Relaxed point defects in GaAl7Ag4Na4O16 (P1)

Each is one defect in a periodic cell, named by the atoms that it adds and removes. Nearby atoms may have rearranged, and its site needn't be the most stable one. Unless it was free, the lattice is the bulk crystal's, which may come from another functional.

Be in place of one Al atom (Ag8Al13BeGa2Na8O32, charge +1, atomic moments summing to 1.9 μB), relaxed in r2SCAN:
64
Lattice="-5.31 5.4424 -6.9844 5.3185 -5.4386 -6.9827 -5.3168 -5.4452 -6.9814" pbc="T T T"
O -5.591 -4.601 -19.71
Be -5.3 -3.745 -18.312
O -3.662 -3.907 -17.993
O -6.202 -4.232 -17.012
Al -2.688 -4.427 -16.599
O -3.029 -6.122 -16.246
O -3.079 -3.369 -15.227
Al -2.688 -1.67 -14.853
Al -2.662 -7.143 -14.85
Na -5.398 -3.738 -14.841
Al -7.953 -1.692 -14.834
O -0.913 -7.031 -14.558
O -6.205 -1.538 -14.527
O -0.944 -1.538 -14.537
O -3.559 -6.644 -13.424
O -8.814 -1.167 -13.391
O -3.589 -1.148 -13.435
Ga 0.022 -6.492 -13.065
Ag -2.738 -4.357 -13.121
Al -5.315 -0.991 -13.095
Ga 0.009 -0.965 -13.059
O -5.636 -4.765 -12.763
O -0.386 -4.708 -12.775
O -5.765 0.681 -12.764
O -5.674 -2.053 -11.723
O -0.359 -7.574 -11.611
O -0.437 -2.052 -11.621
Al -5.308 -3.754 -11.351
Al -5.334 1.681 -11.372
Na -2.72 -7.228 -11.349
Al -0.004 -3.757 -11.332
Na -8.003 -1.746 -11.323
Na -2.76 -1.73 -11.348
O -3.581 -3.878 -10.957
O 1.725 -3.876 -11.008
O -3.603 1.523 -11.012
O -6.273 -4.256 -9.966
O -6.288 1.209 -9.968
O -0.903 -4.333 -9.931
Ag -0.067 -0.921 -9.657
Ag -0.174 -6.714 -9.646
Al -2.631 -4.453 -9.592
Al 2.641 -4.428 -9.606
Ag -5.37 -1.034 -9.645
Al -2.616 1.022 -9.64
O -3.02 -6.139 -9.257
O 2.224 -6.111 -9.269
O -2.982 -0.676 -9.266
O -2.967 -3.42 -8.173
O 2.279 -3.399 -8.208
O -2.97 2.054 -8.233
Na -5.384 -3.71 -7.912
Al -2.597 -1.689 -7.872
Na -5.37 1.741 -7.884
Na -0.055 -3.732 -7.843
O -0.868 -1.54 -7.544
O -3.481 -1.232 -6.418
Ag 2.749 -4.384 -6.096
Ag -2.966 -4.219 -6.054
Al 0.032 -1.016 -6.117
Ag -2.71 1.056 -6.128
O -0.385 -2.059 -4.749
Na -2.741 -1.742 -4.305
Ag -0.074 -1.069 -2.674

Be in place of one Al atom (Ag20Al34BeGa5Na20O80, charge -1), relaxed in r2SCAN:
160
Lattice="10.6387 5.4503 -0.0028 0.0085 0.0037 -13.9671 -5.3152 10.8824 6.9813" pbc="T T T"
O 6.953 4.252 -13.488
Be 5.344 4.408 -13.108
O 10.254 6.22 -12.789
O 5.022 3.403 -11.793
O -0.497 3.388 -11.631
Na 2.741 3.724 -11.392
Al 5.331 7.06 -11.371
Al -0.023 1.709 -11.333
Na 7.863 9.127 -11.34
O 1.707 1.591 -11.003
O 7.051 6.999 -10.96
O -0.944 6.628 -9.934
O 9.709 6.632 -9.928
O 4.367 6.663 -9.943
Ag 5.255 4.364 -9.747
Ag 5.293 9.825 -9.665
Ag -0.004 4.4 -9.604
Al -2.657 6.447 -9.594
Al 2.656 6.461 -9.616
Al 7.99 6.453 -9.59
O 2.305 4.764 -9.281
O 2.314 10.2 -9.277
O 7.618 4.767 -9.238
O 7.622 10.208 -9.239
O 2.258 2.054 -8.236
O -3.055 7.493 -8.225
O 2.236 7.488 -8.236
O 7.615 7.495 -8.206
Na -0.05 1.717 -7.852
Al 2.661 3.743 -7.885
Na -0.061 7.16 -7.855
Na 5.29 7.163 -7.901
Al 2.648 9.171 -7.877
Al 8.01 9.181 -7.853
Na 5.254 12.635 -7.89
Al -2.656 9.177 -7.848
O 4.398 3.852 -7.589
O 4.387 9.271 -7.578
O -0.904 3.86 -7.501
O -0.932 9.284 -7.492
O 1.746 4.226 -6.461
O 1.733 9.66 -6.462
O 7.128 4.211 -6.408
O -3.55 9.649 -6.409
O 7.129 9.666 -6.408
Ag 2.598 11.954 -6.157
Al 0.028 4.405 -6.116
Ga 5.322 4.418 -6.103
Ag -2.692 6.491 -6.121
Ag 2.616 6.497 -6.136
Ag 7.953 6.485 -6.116
Al 0.015 9.849 -6.12
Ga 5.32 9.86 -6.107
Ag -2.686 11.935 -6.12
Ga 5.278 15.312 -6.102
O -0.34 6.097 -5.775
O 10.306 6.101 -5.771
O 4.949 6.203 -5.809
O -0.348 11.535 -5.785
O 4.946 11.644 -5.812
O -0.355 3.371 -4.737
O -0.368 8.813 -4.738
O 4.857 8.824 -4.654
O 4.814 14.266 -4.652
O 4.874 3.394 -4.633
Al 0.01 1.678 -4.366
Al 0 7.122 -4.372
Na -2.684 9.137 -4.352
Al 0.013 12.608 -4.416
Al 5.289 12.589 -4.354
Na 2.421 14.614 -4.416
Na 2.579 3.708 -4.33
Al 5.301 7.138 -4.345
Na 2.564 9.141 -4.346
Na 7.963 9.128 -4.338
O 1.729 1.545 -3.988
O 1.716 6.977 -3.996
O 7.031 7.015 -4.026
O 1.728 12.388 -4.012
O 7.019 12.465 -4.021
O 4.37 6.622 -2.958
O -0.968 6.652 -2.985
O 9.681 6.664 -2.981
O 4.383 12.045 -2.955
O -0.951 12.113 -3.012
Ag -0.024 9.879 -2.674
Ag -0.016 4.407 -2.646
Al 2.659 6.448 -2.601
Al -2.682 6.465 -2.633
Al 7.963 6.461 -2.635
Ag 5.291 9.814 -2.595
Al -2.661 11.92 -2.648
Al 2.664 11.885 -2.618
Ag 5.289 15.286 -2.629
Ag 5.256 4.357 -2.507
O 7.624 4.761 -2.329
O -3.012 10.222 -2.3
O 7.611 10.221 -2.295
O 2.291 4.76 -2.248
O 2.306 10.194 -2.247
O -3.088 7.504 -1.263
O 7.549 7.497 -1.271
O 2.288 2.069 -1.222
O 2.25 7.48 -1.231
O 2.281 12.933 -1.245
Na -0.055 1.747 -0.895
Na -0.047 7.165 -0.902
Al -2.675 9.187 -0.903
Al 2.678 9.15 -0.865
Al 7.948 9.174 -0.901
Na -0.044 12.623 -0.924
Na 5.246 12.585 -0.873
Al 2.682 14.618 -0.882
Al 2.714 3.76 -0.833
Na 5.264 7.021 -0.822
O -0.958 3.844 -0.595
O -0.938 9.285 -0.596
O 4.402 9.256 -0.515
O 4.409 14.735 -0.521
O 4.406 3.938 -0.441
O -3.583 9.67 0.521
O 7.048 9.678 0.518
O 1.763 4.215 0.577
O 1.802 9.653 0.579
Ag 7.852 6.369 0.842
Ag -2.722 6.485 0.837
Ag -2.705 11.938 0.847
Ga -0.027 4.422 0.884
Ag 2.767 6.407 0.879
Al 5.33 9.817 0.867
Ga -0.003 9.862 0.882
Ag 2.626 11.924 0.853
Al 5.337 15.287 0.864
O 5 6.004 1.238
O -0.4 6.21 1.181
O 4.969 11.518 1.209
O -0.377 11.648 1.181
O 4.959 8.775 2.24
O 4.955 14.247 2.24
O -0.465 8.829 2.341
Al -0.018 7.139 2.637
Na -2.764 9.139 2.645
Na 2.655 9.098 2.64
Al -0.011 12.586 2.643
Al 5.313 12.55 2.607
Na 2.633 14.56 2.643
O 1.702 7.001 2.971
O 1.715 12.434 2.96
O 7.032 12.424 2.983
O -0.931 12.071 4.046
O 4.359 12.081 4.003
Ag 5.27 15.297 4.336
Ag -0.025 9.854 4.393
Al -2.647 11.906 4.393
Al 2.643 11.896 4.356
O -3.03 10.213 4.736
O 2.236 12.931 5.718
Al 2.579 14.638 6.094
Na -0.067 12.724 6.19
O 4.335 14.731 6.391
